Relaxed structures: I4/mmm NbGa3(001) on Cm B4C(010)

8 cells of NbGa3(001) on 3 of B4C(010), with [120] along [100]; the film is strained by +3.7% and −2.1% in the plane and −0.2% along its normal. The learned potential PET-MAD placed the film on the substrate, for up to three pairs of terminations. DFT then relaxed up to 6 Å on each side of the interface, with the rest of the substrate held and the rest of the film rigid, and the same atoms of each slab alone.

The interface (216 B, 54 C, 72 Ga and 24 Nb atoms), relaxed in r2SCAN+rVV10:
366
Lattice="-4.2107 7.6664 0 -10.9132 -7.6664 0 0 0 43.2" pbc="T T F"
B -12.95 -2.794 7.08
B -7.909 -2.794 7.08
B -11.545 -1.964 7.072
B -6.504 -1.964 7.072
B -7.078 4.873 7.08
B -5.673 5.702 7.072
B -11.546 -3.498 7.606
B -6.505 -3.498 7.606
B -12.943 -1.258 7.616
B -7.902 -1.258 7.616
B -2.861 -1.258 7.616
B -5.674 4.168 7.606
B -11.825 1.477 8.133
B -6.783 1.477 8.133
B -1.742 1.477 8.133
B -8.017 -3.903 8.382
B -10.451 -2.394 8.392
C -8.855 -2.364 8.412
B -5.41 -2.394 8.392
C -3.813 -2.364 8.412
B -11.396 -0.844 8.367
B -6.355 -0.844 8.367
B -1.313 -0.844 8.367
B -7.187 3.763 8.382
B -2.145 3.763 8.382
B -4.579 5.272 8.392
C -2.983 5.303 8.412
C -8.639 -5.278 8.486
C -10.816 0.559 8.494
C -5.774 0.559 8.494
C -0.733 0.559 8.494
C -7.809 2.388 8.486
C -2.768 2.388 8.486
B -11.49 -3.657 9.328
B -6.448 -3.657 9.328
B -12.983 -1.081 9.325
B -7.942 -1.081 9.325
B -2.901 -1.081 9.325
B -5.618 4.009 9.328
B -10.872 -6.647 9.742
B -10.041 1.019 9.742
B -5 1.019 9.742
B -9.38 -5.758 9.75
B -12.995 -2.82 9.831
B -7.953 -2.82 9.831
B -11.478 -1.906 9.815
B -6.437 -1.906 9.815
B -8.55 1.908 9.75
B -3.508 1.908 9.75
B -7.123 4.847 9.831
B -5.606 5.761 9.815
B -10.876 -4.943 10.3
B -13.601 0.198 10.293
B -8.56 0.198 10.293
B -3.519 0.198 10.293
B -10.046 2.723 10.3
B -5.004 2.723 10.3
B -9.342 -4.74 11.185
C -8.658 -3.285 11.192
B -9.738 -2.349 11.236
B -4.697 -2.349 11.236
C -10.812 -1.406 11.185
C -5.771 -1.406 11.185
B -10.086 0.007 11.189
B -5.045 0.007 11.189
B -0.004 0.007 11.189
B -12.582 1.413 11.192
B -7.541 1.413 11.192
B -2.5 1.413 11.192
C -10.943 1.499 11.197
C -5.901 1.499 11.197
C -0.86 1.499 11.197
B -8.512 2.926 11.185
B -3.47 2.926 11.185
C -7.828 4.381 11.192
C -2.786 4.381 11.192
B -3.867 5.317 11.236
C -4.94 6.26 11.185
B -10.883 -4.933 12.089
B -13.594 0.189 12.098
B -8.553 0.189 12.098
B -3.511 0.189 12.098
B -10.053 2.734 12.089
B -5.011 2.734 12.089
B -12.98 -2.817 12.548
B -7.939 -2.817 12.548
B -7.108 4.849 12.548
B -10.874 -6.65 12.625
B -9.377 -5.744 12.611
B -11.483 -1.911 12.562
B -6.441 -1.911 12.562
B -10.044 1.016 12.625
B -5.003 1.016 12.625
B -8.547 1.923 12.611
B -3.506 1.923 12.611
B -5.611 5.756 12.562
B -11.489 -3.645 13.076
B -6.447 -3.645 13.076
B -12.989 -1.1 13.085
B -7.947 -1.1 13.085
B -2.906 -1.1 13.085
B -5.617 4.022 13.076
C -8.718 -5.231 13.985
B -7.978 -3.835 13.985
B -10.486 -2.415 13.985
B -5.445 -2.415 13.985
C -8.833 -2.328 13.985
C -3.792 -2.328 13.985
B -11.45 -0.895 13.985
B -6.409 -0.895 13.985
B -1.368 -0.895 13.985
C -10.776 0.557 13.985
C -5.735 0.557 13.985
C -0.693 0.557 13.985
B -11.865 1.486 13.985
B -6.824 1.486 13.985
B -1.782 1.486 13.985
C -7.887 2.435 13.985
C -2.846 2.435 13.985
B -7.147 3.832 13.985
B -2.106 3.832 13.985
B -4.614 5.252 13.985
C -2.962 5.339 13.985
B -11.489 -3.645 14.893
B -6.447 -3.645 14.893
B -12.989 -1.1 14.885
B -7.947 -1.1 14.885
B -2.906 -1.1 14.885
B -5.617 4.022 14.893
B -10.874 -6.65 15.344
B -10.044 1.016 15.344
B -5.003 1.016 15.344
B -9.377 -5.744 15.358
B -12.98 -2.817 15.421
B -7.939 -2.817 15.421
B -11.483 -1.911 15.407
B -6.441 -1.911 15.407
B -8.547 1.923 15.358
B -3.506 1.923 15.358
B -7.108 4.849 15.421
B -5.611 5.756 15.407
B -10.883 -4.933 15.88
B -13.594 0.189 15.872
B -8.553 0.189 15.872
B -3.511 0.189 15.872
B -10.053 2.734 15.88
B -5.011 2.734 15.88
B -9.345 -4.728 16.78
C -8.671 -3.277 16.78
B -9.759 -2.347 16.78
B -4.718 -2.347 16.78
C -10.823 -1.398 16.78
C -5.782 -1.398 16.78
B -10.083 -0.002 16.78
B -5.042 -0.002 16.78
B -12.591 1.418 16.78
B -7.55 1.418 16.78
B -2.509 1.418 16.78
C -10.939 1.506 16.78
C -5.897 1.506 16.78
C -0.856 1.506 16.78
B -8.514 2.938 16.78
B -3.473 2.938 16.78
C -7.84 4.39 16.78
C -2.799 4.39 16.78
B -3.888 5.319 16.78
C -4.951 6.268 16.78
B -4.211 7.665 16.78
B -10.883 -4.933 17.681
B -13.594 0.189 17.689
B -8.553 0.189 17.689
B -3.511 0.189 17.689
B -10.053 2.734 17.681
B -5.011 2.734 17.681
B -12.98 -2.817 18.14
B -7.939 -2.817 18.14
B -7.108 4.849 18.14
B -10.874 -6.65 18.217
B -9.377 -5.744 18.203
B -11.483 -1.911 18.154
B -6.441 -1.911 18.154
B -10.044 1.016 18.217
B -5.003 1.016 18.217
B -8.547 1.923 18.203
B -3.506 1.923 18.203
B -5.611 5.756 18.154
B -11.489 -3.645 18.668
B -6.447 -3.645 18.668
B -12.989 -1.1 18.676
B -7.947 -1.1 18.676
B -2.906 -1.1 18.676
B -5.617 4.022 18.668
C -10.803 0.564 19.542
B -11.894 1.492 19.545
B -6.823 1.496 19.55
B -1.769 1.481 19.545
C -8.737 -5.215 19.589
B -7.978 -3.824 19.593
B -10.486 -2.428 19.568
B -5.443 -2.407 19.609
C -8.837 -2.334 19.575
C -3.799 -2.326 19.594
B -11.448 -0.901 19.554
B -6.406 -0.897 19.589
B -1.373 -0.904 19.609
C -5.736 0.563 19.568
C -0.686 0.55 19.57
C -7.885 2.448 19.558
C -2.826 2.431 19.553
B -7.151 3.848 19.588
B -2.108 3.835 19.574
B -4.621 5.258 19.605
C -2.973 5.338 19.575
B -12.981 -1.106 20.436
B -7.954 -1.118 20.449
B -11.514 -3.65 20.494
B -6.449 -3.621 20.514
B -2.911 -1.119 20.507
B -5.621 4.035 20.486
B -10.871 -6.673 20.923
B -10.06 1.032 20.874
B -4.984 1.042 20.898
B -8.542 1.923 20.904
B -3.463 1.921 20.925
B -9.394 -5.712 20.961
B -13.03 -2.793 21.011
B -7.95 -2.814 21.049
B -11.482 -1.935 20.951
B -6.441 -1.89 21.057
B -7.145 4.845 21.071
B -5.612 5.73 21.082
B -13.58 0.168 21.406
B -8.571 0.176 21.36
B -4.957 2.759 21.411
B -10.907 -4.93 21.53
B -3.524 0.181 21.469
B -10.053 2.748 21.477
B -10.134 -0.053 22.248
C -10.873 -1.426 22.311
B -12.574 1.426 22.316
B -7.518 1.421 22.253
B -2.483 1.382 22.335
C -0.859 1.415 22.307
C -10.936 1.477 22.306
C -5.879 1.545 22.256
B -3.295 2.966 22.338
B -4.207 7.513 22.323
C -8.66 -3.223 22.446
B -5.097 0.04 22.363
B -8.46 2.94 22.365
C -7.955 4.413 22.388
C -2.773 4.456 22.409
B -9.319 -4.706 22.471
C -5.826 -1.343 22.468
C -4.974 6.142 22.513
B -9.818 -2.366 22.6
B -4.826 -2.379 22.991
B -8.566 0.146 23.093
B -4.879 2.932 23.142
B -4.133 4.905 23.088
B -13.553 0.182 23.172
B -3.609 0.311 23.309
B -9.952 2.618 23.256
B -10.96 -5.025 23.378
Ga -12.548 -1.8 23.438
B -10.903 -6.739 23.656
Ga -7.551 -1.765 23.744
B -10.031 0.935 23.651
B -8.459 1.743 23.706
B -9.325 -5.861 23.782
B -5.081 1.276 23.752
B -3.413 2.021 23.799
Ga -6.724 5.758 23.905
Nb -5.165 -0.92 24.783
Nb -8.604 3.938 24.816
Nb -4.308 6.568 24.769
Nb -12.568 -3.975 25.077
Ga -10.68 -1.956 25.146
Ga -2.28 0.536 25.2
Ga -6.709 1.641 25.194
Nb -5.099 3.813 25.204
Nb -8.844 -3.942 25.264
Ga -10.785 2.179 25.346
Nb -8.844 -0.04 25.416
Nb -12.606 0.125 25.398
Ga -10.701 -5.92 25.673
Ga -4.928 -2.076 27.241
Ga -7.13 3.818 27.247
Ga -5.409 5.74 27.233
Ga -12.535 -1.964 27.346
Ga -6.886 -0.075 27.318
Ga -3.409 3.869 27.3
Ga -10.543 -3.788 27.419
Ga -6.868 -3.781 27.357
Ga -8.735 -1.931 27.381
Ga -14.445 -0.158 27.428
Ga -10.751 -0.028 27.449
Ga -3.389 -0.022 27.364
Ga -8.952 1.929 27.395
Ga -5.176 1.97 27.423
Ga -8.552 -5.746 27.482
Ga -1.599 2.026 27.468
Ga -1.313 -0.035 29.429
Nb -10.473 -5.774 29.545
Nb -6.848 -1.963 29.523
Nb -3.083 -1.918 29.466
Ga -8.857 -0.028 29.541
Ga -5.106 -0.027 29.532
Nb -7.084 1.904 29.535
Ga -9.058 3.822 29.468
Ga -5.305 3.827 29.451
Ga -8.664 -3.854 29.594
Ga -12.463 -3.844 29.575
Nb -10.652 -1.942 29.582
Ga -12.642 -0.019 29.595
Nb -10.862 1.921 29.563
Nb -3.324 1.875 29.566
Nb -3.509 5.724 29.552
Ga -8.553 -5.769 31.741
Ga -10.552 -3.85 31.728
Ga -6.771 -3.85 31.728
Ga -12.549 -1.936 31.741
Ga -8.768 -1.936 31.741
Ga -4.987 -1.936 31.741
Ga -14.548 -0.017 31.728
Ga -10.767 -0.017 31.728
Ga -6.986 -0.017 31.728
Ga -3.205 -0.017 31.728
Ga -8.983 1.897 31.741
Ga -5.202 1.897 31.741
Ga -1.421 1.897 31.741
Ga -7.2 3.816 31.728
Ga -3.419 3.816 31.728
Ga -5.417 5.73 31.741
Nb -12.439 -3.855 33.83
Nb -8.658 -3.855 33.83
Nb -12.654 -0.022 33.83
Nb -8.873 -0.022 33.83
Nb -5.092 -0.022 33.83
Nb -1.311 -0.022 33.83
Nb -9.088 3.811 33.83
Nb -5.306 3.811 33.83
Ga -10.441 -5.772 33.987
Ga -10.655 -1.939 33.987
Ga -6.875 -1.939 33.987
Ga -3.094 -1.939 33.987
Ga -10.87 1.895 33.987
Ga -7.089 1.895 33.987
Ga -3.308 1.895 33.987
Ga -3.523 5.728 33.987
Ga -10.554 -3.851 36.037
Ga -6.773 -3.851 36.037
Ga -14.55 -0.017 36.037
Ga -10.769 -0.017 36.037
Ga -6.988 -0.017 36.037
Ga -3.207 -0.017 36.037
Ga -7.203 3.816 36.037
Ga -3.422 3.816 36.037
Ga -8.552 -5.767 36.249
Ga -12.548 -1.934 36.249
Ga -8.767 -1.934 36.249
Ga -4.986 -1.934 36.249
Ga -8.982 1.899 36.249
Ga -5.2 1.899 36.249
Ga -1.42 1.899 36.249
Ga -5.415 5.732 36.249

The strained slab of I4/mmm NbGa3(001) alone (72 Ga and 24 Nb atoms), relaxed in r2SCAN+rVV10:
96
Lattice="-4.2107 7.6664 0 -10.9132 -7.6664 0 0 0 25.6" pbc="T T F"
Ga -10.405 -5.699 7.17
Ga -10.619 -1.865 7.171
Ga -6.839 -1.865 7.17
Ga -3.057 -1.867 7.168
Ga -10.835 1.968 7.172
Ga -7.051 1.966 7.169
Ga -3.271 1.966 7.169
Ga -3.487 5.8 7.172
Nb -12.403 -3.783 7.634
Nb -8.622 -3.784 7.633
Nb -1.273 0.05 7.634
Nb -12.618 0.051 7.634
Nb -8.837 0.053 7.634
Nb -5.054 0.051 7.633
Nb -9.047 3.88 7.634
Nb -5.268 3.882 7.634
Ga -8.514 -5.699 9.664
Ga -10.511 -3.784 9.674
Ga -6.73 -3.783 9.674
Ga -12.507 -1.866 9.664
Ga -8.729 -1.867 9.663
Ga -4.946 -1.868 9.664
Ga -6.945 0.049 9.673
Ga -3.164 0.049 9.674
Ga -14.507 0.05 9.675
Ga -10.726 0.051 9.675
Ga -8.942 1.966 9.665
Ga -5.16 1.965 9.664
Ga -1.382 1.967 9.664
Ga -7.159 3.881 9.675
Ga -3.379 3.885 9.675
Ga -5.377 5.8 9.663
Ga -12.402 -3.784 11.806
Ga -8.62 -3.783 11.808
Ga -12.617 0.05 11.808
Ga -8.835 0.05 11.807
Ga -5.054 0.05 11.808
Ga -1.273 0.05 11.807
Ga -9.05 3.883 11.809
Ga -5.269 3.883 11.806
Nb -10.403 -5.7 11.928
Nb -10.619 -1.867 11.928
Nb -6.837 -1.867 11.927
Nb -3.056 -1.867 11.928
Nb -10.833 1.966 11.929
Nb -7.052 1.966 11.929
Nb -3.271 1.966 11.928
Nb -3.486 5.799 11.928
Ga -8.514 -5.7 14.095
Ga -10.512 -3.781 14.082
Ga -6.731 -3.781 14.082
Ga -12.509 -1.867 14.095
Ga -8.729 -1.867 14.095
Ga -4.948 -1.867 14.095
Ga -14.508 0.052 14.082
Ga -10.727 0.052 14.082
Ga -6.946 0.052 14.082
Ga -3.165 0.052 14.082
Ga -8.943 1.966 14.095
Ga -5.162 1.966 14.095
Ga -1.382 1.966 14.095
Ga -7.161 3.886 14.082
Ga -3.38 3.886 14.082
Ga -5.377 5.8 14.095
Nb -12.399 -3.786 16.184
Nb -8.618 -3.786 16.184
Nb -12.614 0.047 16.184
Nb -8.833 0.047 16.184
Nb -5.052 0.047 16.184
Nb -1.271 0.047 16.184
Nb -9.048 3.88 16.184
Nb -5.267 3.88 16.184
Ga -10.401 -5.703 16.341
Ga -10.616 -1.869 16.341
Ga -6.835 -1.869 16.341
Ga -3.054 -1.869 16.341
Ga -10.831 1.964 16.341
Ga -7.05 1.964 16.341
Ga -3.269 1.964 16.341
Ga -3.484 5.797 16.341
Ga -10.514 -3.781 18.391
Ga -6.734 -3.781 18.391
Ga -14.51 0.052 18.391
Ga -10.729 0.052 18.391
Ga -6.948 0.052 18.391
Ga -3.167 0.052 18.391
Ga -7.163 3.885 18.391
Ga -3.382 3.885 18.391
Ga -8.512 -5.698 18.603
Ga -12.508 -1.865 18.603
Ga -8.727 -1.865 18.603
Ga -4.946 -1.865 18.603
Ga -8.942 1.968 18.603
Ga -5.161 1.968 18.603
Ga -1.38 1.968 18.603
Ga -5.376 5.801 18.603

The strained slab of I4/mmm NbGa3(001) alone (72 Ga and 24 Nb atoms), relaxed in r2SCAN+rVV10:
96
Lattice="-4.2107 7.6664 0 -10.9132 -7.6664 0 0 0 25.6" pbc="T T F"
Ga -9.514 -6.229 7.217
Ga -11.51 -4.313 7.206
Ga -7.734 -4.309 7.211
Ga -13.513 -2.396 7.233
Ga -9.733 -2.392 7.21
Ga -5.947 -2.396 7.245
Ga -11.731 -0.477 7.205
Ga -7.947 -0.478 7.205
Ga -4.165 -0.48 7.212
Ga -9.947 1.44 7.25
Ga -6.163 1.438 7.199
Ga -2.381 1.437 7.247
Ga -8.163 3.357 7.215
Ga -4.386 3.358 7.207
Ga -6.383 5.274 7.233
Ga -4.596 7.186 7.215
Ga -11.401 -6.229 9.37
Ga -11.618 -2.396 9.359
Ga -7.845 -2.394 9.366
Ga -4.057 -2.395 9.375
Ga -11.841 1.438 9.367
Ga -8.048 1.437 9.364
Ga -4.28 1.438 9.36
Ga -4.489 5.27 9.372
Nb -9.623 -4.312 9.465
Nb -13.619 -0.482 9.466
Nb -9.838 -0.475 9.462
Nb -6.057 -0.482 9.464
Nb -2.276 -0.476 9.465
Nb -10.053 3.353 9.465
Nb -6.272 3.356 9.466
Nb -2.491 3.352 9.46
Ga -9.516 -6.228 11.639
Ga -11.513 -4.311 11.632
Ga -7.734 -4.311 11.632
Ga -13.511 -2.395 11.637
Ga -9.732 -2.395 11.637
Ga -5.951 -2.395 11.638
Ga -11.729 -0.478 11.632
Ga -7.948 -0.478 11.632
Ga -4.167 -0.477 11.633
Ga -9.946 1.439 11.637
Ga -6.165 1.438 11.638
Ga -2.385 1.439 11.637
Ga -8.163 3.355 11.633
Ga -4.382 3.355 11.632
Ga -6.379 5.272 11.64
Ga -4.597 7.188 11.633
Nb -11.407 -6.228 13.78
Nb -11.622 -2.395 13.78
Nb -7.841 -2.395 13.78
Nb -4.06 -2.395 13.78
Nb -11.837 1.438 13.78
Nb -8.056 1.438 13.78
Nb -4.275 1.438 13.78
Nb -4.49 5.272 13.78
Ga -9.621 -4.313 13.917
Ga -13.617 -0.48 13.917
Ga -9.836 -0.48 13.917
Ga -6.055 -0.48 13.917
Ga -2.274 -0.48 13.917
Ga -10.051 3.353 13.917
Ga -6.27 3.353 13.917
Ga -2.489 3.353 13.917
Ga -9.511 -6.233 16.03
Ga -11.51 -4.315 16.021
Ga -7.729 -4.314 16.021
Ga -13.507 -2.4 16.03
Ga -9.726 -2.4 16.03
Ga -5.945 -2.4 16.03
Ga -11.725 -0.481 16.021
Ga -7.944 -0.481 16.021
Ga -4.163 -0.481 16.021
Ga -9.941 1.433 16.03
Ga -6.16 1.433 16.03
Ga -2.378 1.433 16.03
Ga -8.159 3.352 16.021
Ga -4.378 3.352 16.021
Ga -6.374 5.266 16.03
Ga -4.593 7.185 16.021
Nb -9.62 -4.319 18.059
Nb -13.615 -0.486 18.059
Nb -9.834 -0.486 18.059
Nb -6.053 -0.486 18.059
Nb -2.272 -0.486 18.059
Nb -10.049 3.348 18.059
Nb -6.268 3.348 18.059
Nb -2.487 3.348 18.059
Ga -11.395 -6.241 18.566
Ga -11.61 -2.408 18.566
Ga -7.829 -2.408 18.566
Ga -4.048 -2.408 18.566
Ga -11.825 1.425 18.566
Ga -8.043 1.425 18.566
Ga -4.263 1.425 18.566
Ga -4.477 5.258 18.566

The interface (216 B, 54 C, 72 Ga and 24 Nb atoms), relaxed in r2SCAN+rVV10:
366
Lattice="-4.2107 7.6664 0 -10.9132 -7.6664 0 0 0 43.2" pbc="T T F"
B -13.189 0.155 6.873
B -8.148 0.155 6.873
B -3.107 0.155 6.873
B -9.268 -6 7.122
B -8.437 1.666 7.122
B -3.396 1.666 7.122
B -10.441 -7.148 7.502
B -9.61 0.518 7.502
B -4.569 0.518 7.502
B -13.008 -1.323 7.615
B -7.966 -1.323 7.615
B -2.925 -1.323 7.615
B -12.078 1.213 7.966
B -7.037 1.213 7.966
B -1.996 1.213 7.966
C -8.681 -5.173 8.267
C -7.85 2.494 8.267
C -2.809 2.494 8.267
B -8.012 -3.769 8.422
C -8.864 -2.376 8.419
C -3.822 -2.376 8.419
B -11.478 -1.01 8.412
B -6.437 -1.01 8.412
C -10.808 0.466 8.358
C -5.767 0.466 8.358
C -0.726 0.466 8.358
B -7.182 3.897 8.422
B -2.14 3.897 8.422
C -2.992 5.29 8.419
B -5.606 6.657 8.412
B -10.519 -2.452 8.532
B -5.477 -2.452 8.532
B -4.647 5.214 8.532
B -11.523 -3.641 9.296
B -6.482 -3.641 9.296
B -5.651 4.025 9.296
B -12.99 -1.131 9.367
B -7.948 -1.131 9.367
B -2.907 -1.131 9.367
B -10.9 -6.654 9.716
B -9.35 -5.713 9.706
B -10.07 1.012 9.716
B -5.028 1.012 9.716
B -8.519 1.953 9.706
B -3.478 1.953 9.706
B -12.992 -2.816 9.875
B -7.951 -2.816 9.875
B -11.523 -1.926 9.883
B -6.482 -1.926 9.883
B -7.12 4.85 9.875
B -5.651 5.741 9.883
B -10.898 -4.936 10.238
B -10.067 2.73 10.238
B -5.026 2.73 10.238
B -13.591 0.205 10.254
B -8.549 0.205 10.254
B -3.508 0.205 10.254
B -12.58 1.423 11.143
B -7.539 1.423 11.143
B -2.498 1.423 11.143
C -10.943 1.492 11.143
C -5.902 1.492 11.143
C -0.86 1.492 11.143
B -10.919 -7.652 11.163
B -9.344 -4.74 11.159
C -8.681 -3.299 11.202
B -9.756 -2.356 11.203
B -4.714 -2.356 11.203
C -10.805 -1.384 11.192
C -5.764 -1.384 11.192
B -10.089 0.014 11.163
B -5.047 0.014 11.163
B -8.513 2.927 11.159
B -3.472 2.927 11.159
C -7.85 4.367 11.202
C -2.809 4.367 11.202
B -3.884 5.31 11.203
C -4.933 6.282 11.192
B -10.883 -4.933 12.062
B -13.594 0.189 12.07
B -8.553 0.189 12.07
B -3.511 0.189 12.07
B -10.053 2.734 12.062
B -5.011 2.734 12.062
B -12.98 -2.817 12.521
B -7.939 -2.817 12.521
B -11.483 -1.911 12.534
B -6.441 -1.911 12.534
B -7.108 4.849 12.521
B -5.611 5.756 12.534
B -10.874 -6.65 12.598
B -9.377 -5.744 12.584
B -10.044 1.016 12.598
B -5.003 1.016 12.598
B -8.547 1.923 12.584
B -3.506 1.923 12.584
B -11.489 -3.645 13.048
B -6.447 -3.645 13.048
B -5.617 4.022 13.048
B -12.989 -1.1 13.057
B -7.947 -1.1 13.057
B -2.906 -1.1 13.057
C -8.718 -5.231 13.957
B -7.978 -3.835 13.957
B -10.486 -2.415 13.957
B -5.445 -2.415 13.957
C -8.833 -2.328 13.957
C -3.792 -2.328 13.957
B -11.45 -0.895 13.957
B -6.409 -0.895 13.957
B -1.368 -0.895 13.957
C -10.776 0.557 13.957
C -5.735 0.557 13.957
C -0.693 0.557 13.957
B -11.865 1.486 13.957
B -6.824 1.486 13.957
B -1.782 1.486 13.957
C -7.887 2.435 13.957
C -2.846 2.435 13.957
B -7.147 3.832 13.957
B -2.106 3.832 13.957
B -4.614 5.252 13.957
C -2.962 5.339 13.957
B -11.489 -3.645 14.866
B -6.447 -3.645 14.866
B -12.989 -1.1 14.857
B -7.947 -1.1 14.857
B -2.906 -1.1 14.857
B -5.617 4.022 14.866
B -10.874 -6.65 15.316
B -9.377 -5.744 15.33
B -10.044 1.016 15.316
B -5.003 1.016 15.316
B -8.547 1.923 15.33
B -3.506 1.923 15.33
B -12.98 -2.817 15.394
B -7.939 -2.817 15.394
B -11.483 -1.911 15.38
B -6.441 -1.911 15.38
B -7.108 4.849 15.394
B -5.611 5.756 15.38
B -13.594 0.189 15.844
B -8.553 0.189 15.844
B -3.511 0.189 15.844
B -10.883 -4.933 15.853
B -10.053 2.734 15.853
B -5.011 2.734 15.853
B -9.345 -4.728 16.753
C -8.671 -3.277 16.753
B -9.759 -2.347 16.753
B -4.718 -2.347 16.753
C -10.823 -1.398 16.753
C -5.782 -1.398 16.753
B -10.083 -0.002 16.753
B -5.042 -0.002 16.753
B -12.591 1.418 16.753
B -7.55 1.418 16.753
B -2.509 1.418 16.753
C -10.939 1.506 16.753
C -5.897 1.506 16.753
C -0.856 1.506 16.753
B -8.514 2.938 16.753
B -3.473 2.938 16.753
C -7.84 4.39 16.753
C -2.799 4.39 16.753
B -3.888 5.319 16.753
C -4.951 6.268 16.753
B -4.211 7.665 16.753
B -10.883 -4.933 17.653
B -13.594 0.189 17.662
B -8.553 0.189 17.662
B -3.511 0.189 17.662
B -10.053 2.734 17.653
B -5.011 2.734 17.653
B -12.98 -2.817 18.112
B -7.939 -2.817 18.112
B -11.483 -1.911 18.126
B -6.441 -1.911 18.126
B -7.108 4.849 18.112
B -5.611 5.756 18.126
B -10.874 -6.65 18.189
B -9.377 -5.744 18.175
B -10.044 1.016 18.189
B -5.003 1.016 18.189
B -8.547 1.923 18.175
B -3.506 1.923 18.175
B -11.489 -3.645 18.64
B -6.447 -3.645 18.64
B -12.989 -1.1 18.648
B -7.947 -1.1 18.648
B -2.906 -1.1 18.648
B -5.617 4.022 18.64
C -8.673 -5.226 19.514
B -5.434 -2.413 19.54
C -3.783 -2.323 19.544
B -1.369 -0.892 19.549
C -5.732 0.545 19.537
C -0.718 0.561 19.504
B -11.844 1.464 19.548
B -1.81 1.496 19.517
C -2.856 2.464 19.507
B -2.114 3.847 19.536
C -2.966 5.342 19.545
B -7.966 -3.826 19.557
B -10.493 -2.42 19.559
C -8.838 -2.338 19.586
B -11.455 -0.909 19.555
B -6.417 -0.897 19.554
C -10.755 0.535 19.573
B -6.822 1.475 19.57
C -7.899 2.413 19.591
B -7.142 3.822 19.555
B -4.605 5.266 19.558
B -11.511 -3.628 20.44
B -6.427 -3.65 20.452
B -12.997 -1.11 20.454
B -7.963 -1.12 20.505
B -2.887 -1.084 20.478
B -5.597 4.048 20.464
B -10.849 -6.637 20.796
B -9.368 -5.73 20.842
B -3.533 1.962 20.848
B -4.997 1.007 20.878
B -13.042 -2.828 20.995
B -7.929 -2.836 21.032
B -11.486 -1.936 20.968
B -6.42 -1.918 20.963
B -10.049 0.948 20.967
B -8.559 1.88 20.993
B -7.088 4.861 20.954
B -5.563 5.786 21.007
B -10.856 -4.916 21.331
B -13.62 0.197 21.393
B -10.046 2.712 21.44
B -5.042 2.719 21.405
B -8.594 0.147 21.546
B -3.504 0.233 21.471
B -2.418 1.524 22.059
B -10.931 -7.616 22.238
C -11.745 -6.141 22.156
B -12.647 1.362 22.232
C -5.923 1.513 22.225
B -9.373 -4.776 22.299
B -4.641 -2.298 22.342
C -10.854 -1.511 22.335
C -5.742 -1.361 22.333
C -7.835 4.362 22.27
C -2.868 4.372 22.338
C -8.568 -3.352 22.444
B -5.006 0.108 22.405
C -11.047 1.416 22.405
B -7.509 1.446 22.381
B -8.522 2.907 22.442
B -3.496 2.879 22.368
C -4.932 6.321 22.422
B -10.231 -0.047 22.451
B -9.838 -2.461 23.012
B -3.91 5.29 23.007
B -10.861 -5.124 23.052
B -10.286 2.78 23.12
B -5.023 2.478 23.183
B -7.186 -3.666 23.56
B -11.492 -2.195 23.617
B -6.388 -1.988 23.581
B -7.01 4.551 23.582
B -13.082 -2.912 23.69
B -5.592 5.71 23.751
B -8.419 -2.493 23.898
Ga -8.533 0.055 23.911
Nb -3.101 0.698 23.902
B -11.331 -3.851 24.17
B -5.545 3.974 24.225
Ga -12.588 -0.707 24.832
Ga -5.261 -0.294 24.84
Nb -7.277 2.271 24.844
Nb -10.803 1.472 24.909
Ga -2.21 3.039 25.159
Ga -9.341 3.854 25.172
Nb -10.632 -5.633 25.42
Ga -8.409 -4.297 25.365
Nb -10.157 -2.239 25.431
Ga -1.12 -0.23 25.38
Ga -4.557 2.426 25.387
Nb -3.81 5.297 25.433
Nb -7.03 -1.99 25.603
Nb -7.172 5.521 25.562
Ga -8.979 1.726 27.247
Ga -12.523 -2.049 27.416
Ga -10.728 -0.148 27.358
Ga -8.592 -5.938 27.47
Ga -14.537 -0.18 27.477
Ga -6.993 -0.07 27.528
Ga -3.166 -0.119 27.53
Ga -7.262 3.683 27.532
Ga -6.787 -3.959 27.591
Ga -10.523 -3.927 27.584
Ga -4.975 -1.98 27.551
Ga -1.397 1.847 27.575
Ga -3.419 3.728 27.62
Ga -5.443 5.571 27.63
Ga -8.75 -1.976 27.7
Ga -5.261 1.841 27.691
Ga -10.868 1.781 29.582
Ga -10.444 -5.869 29.694
Nb -8.644 -3.972 29.741
Nb -12.451 -3.934 29.738
Ga -10.667 -2.016 29.701
Ga -6.886 -2.008 29.734
Ga -3.124 -2.026 29.712
Nb -12.644 -0.118 29.662
Nb -8.899 -0.081 29.74
Nb -5.108 -0.081 29.717
Nb -1.325 -0.107 29.722
Ga -7.141 1.821 29.672
Ga -3.304 1.807 29.689
Nb -9.119 3.71 29.71
Ga -3.529 5.648 29.704
Nb -5.32 3.706 29.775
Ga -8.563 -5.857 31.904
Ga -10.56 -3.943 31.917
Ga -6.78 -3.943 31.917
Ga -12.559 -2.024 31.904
Ga -8.778 -2.024 31.904
Ga -4.997 -2.024 31.904
Ga -14.556 -0.11 31.917
Ga -10.775 -0.11 31.917
Ga -6.994 -0.11 31.917
Ga -3.213 -0.11 31.917
Ga -8.993 1.809 31.904
Ga -5.212 1.809 31.904
Ga -1.431 1.809 31.904
Ga -7.209 3.723 31.917
Ga -3.428 3.723 31.917
Ga -5.427 5.643 31.904
Nb -10.45 -5.862 34.007
Nb -10.665 -2.029 34.007
Nb -6.884 -2.029 34.007
Nb -3.103 -2.029 34.007
Nb -10.88 1.804 34.007
Nb -7.099 1.804 34.007
Nb -3.318 1.804 34.007
Nb -3.533 5.637 34.007
Ga -12.448 -3.946 34.164
Ga -8.667 -3.946 34.164
Ga -12.663 -0.113 34.164
Ga -8.882 -0.113 34.164
Ga -5.101 -0.113 34.164
Ga -1.32 -0.113 34.164
Ga -9.097 3.721 34.164
Ga -5.316 3.721 34.164
Ga -8.566 -5.857 36.213
Ga -12.561 -2.024 36.213
Ga -8.78 -2.024 36.213
Ga -4.999 -2.024 36.213
Ga -8.995 1.809 36.213
Ga -5.214 1.809 36.213
Ga -1.433 1.809 36.213
Ga -5.429 5.642 36.213
Ga -10.559 -3.941 36.425
Ga -6.778 -3.941 36.425
Ga -14.555 -0.108 36.425
Ga -10.774 -0.108 36.425
Ga -6.993 -0.108 36.425
Ga -3.212 -0.108 36.425
Ga -7.208 3.725 36.425
Ga -3.427 3.725 36.425
